Relaxed crystal structures

Tl2RuBr6 (C2/m), relaxed in r2SCAN:
{"group": "C2/m", "cell": {"a": 10.01, "b": 10.905, "c": 7.106, "beta": 134.81}, "sites": [["Tl", "4g", 0, 0.2536, 0], ["Ru", "2c", 0, 0, 0.5], ["Br", "4h", 0, 0.2303, 0.5], ["Br", "4i", 0.2006, 0, 0.9854], ["Br", "4i", 0.2864, 0, 0.584]]}

Rb2RuBr6 (I4/mmm), relaxed in r2SCAN:
{"group": "I4/mmm", "cell": {"a": 7.605, "c": 10.031}, "sites": [["Rb", "4d", 0, 0.5, 0.25], ["Ru", "2a", 0, 0, 0], ["Br", "4e", 0, 0, 0.2458], ["Br", "8h", 0.2339, 0.2339, 0]]}

Rb2MoBr6 (I4/mmm), relaxed in r2SCAN:
{"group": "I4/mmm", "cell": {"a": 7.344, "c": 11.077}, "sites": [["Rb", "4d", 0, 0.5, 0.25], ["Mo", "2a", 0, 0, 0], ["Br", "4e", 0, 0, 0.2336], ["Br", "8h", 0.2438, 0.2438, 0]]}

Ag2OsBr6 (R-3), relaxed in r2SCAN:
{"group": "R-3", "cell": {"a": 6.951, "c": 18.228}, "sites": [["Ag", "6c", 0, 0, 0.3207], ["Os", "3a", 0, 0, 0], ["Br", "18f", 0.2846, -0.0165, 0.0792]]}

MoBr3 (R-3), relaxed in r2SCAN:
{"group": "R-3", "cell": {"a": 6.507, "c": 19.514}, "sites": [["Mo", "6c", 0, 0, 0.3334], ["Br", "18f", 0.3464, 0.0004, 0.0774]]}

OsBr4 (Cmmm), relaxed in r2SCAN:
{"group": "Cmmm", "cell": {"a": 9.182, "b": 8.543, "c": 3.787}, "sites": [["Os", "2a", 0, 0, 0], ["Br", "4h", 0.1825, 0, 0.5], ["Br", "4i", 0, 0.2836, 0]]}

PdBr2 (Pnnm), relaxed in r2SCAN:
{"group": "Pnnm", "cell": {"a": 6.534, "b": 7.597, "c": 3.581}, "sites": [["Pd", "2a", 0, 0, 0], ["Br", "4g", 0.2969, 0.3628, 0]]}

CaPd2Br6 (P-31c), relaxed in r2SCAN:
{"group": "P-31c", "cell": {"a": 6.699, "c": 12.27}, "sites": [["Pd", "2b", 0, 0, 0], ["Pd", "2d", "2/3", "1/3", 0.25], ["Ca", "2c", "1/3", "2/3", 0.25], ["Br", "12i", 0.3427, 0.0357, 0.1215]]}

MoBr6Cl2 (P21/m), relaxed in r2SCAN:
{"group": "P2_1/m", "cell": {"a": 6.103, "b": 7.426, "c": 12.995, "beta": 91.25}, "sites": [["Mo", "2a", 0, 0, 0], ["Br", "2e", 0.0681, 0.25, 0.3565], ["Br", "2e", 0.4946, 0.25, 0.6143], ["Br", "4f", 0.2134, 0.5, 0.6297], ["Br", "4f", 0.2964, 0.5011, 0.1306], ["Cl", "2e", 0.1817, 0.25, 0.9087], ["Cl", "2e", 0.8226, 0.25, 0.09]]}

K2OsBr6 (C2/m), relaxed in r2SCAN:
{"group": "C2/m", "cell": {"a": 9.797, "b": 10.973, "c": 7.141, "beta": 133.15}, "sites": [["K", "4g", 0, 0.2536, 0], ["Os", "2c", 0, 0, 0.5], ["Br", "4h", 0, 0.2295, 0.5], ["Br", "4i", 0.1904, 0, 0.9739], ["Br", "4i", 0.291, 0, 0.5865]]}

Mo2IBr6 (Cm), relaxed in r2SCAN:
{"group": "Cm", "cell": {"a": 6.872, "b": 30.352, "c": 6.15, "beta": 90.86}, "sites": [["Mo", "4b", 0, 0.1525, 0], ["Mo", "4b", 0, 0.1525, 0.4716], ["I", "2a", 0.4275, 0, 0.6714], ["I", "2a", 0.5616, 0, 0.088], ["Br", "4b", 0.1534, 0.0914, 0.2387], ["Br", "4b", 0.156, 0.2133, 0.2382], ["Br", "4b", 0.1892, 0.3478, 0.2308], ["Br", "4b", 0.2979, 0.1522, 0.7407], ["Br", "4b", 0.3515, 0.2891, 0.7336], ["Br", "4b", 0.3518, 0.4058, 0.7331]]}
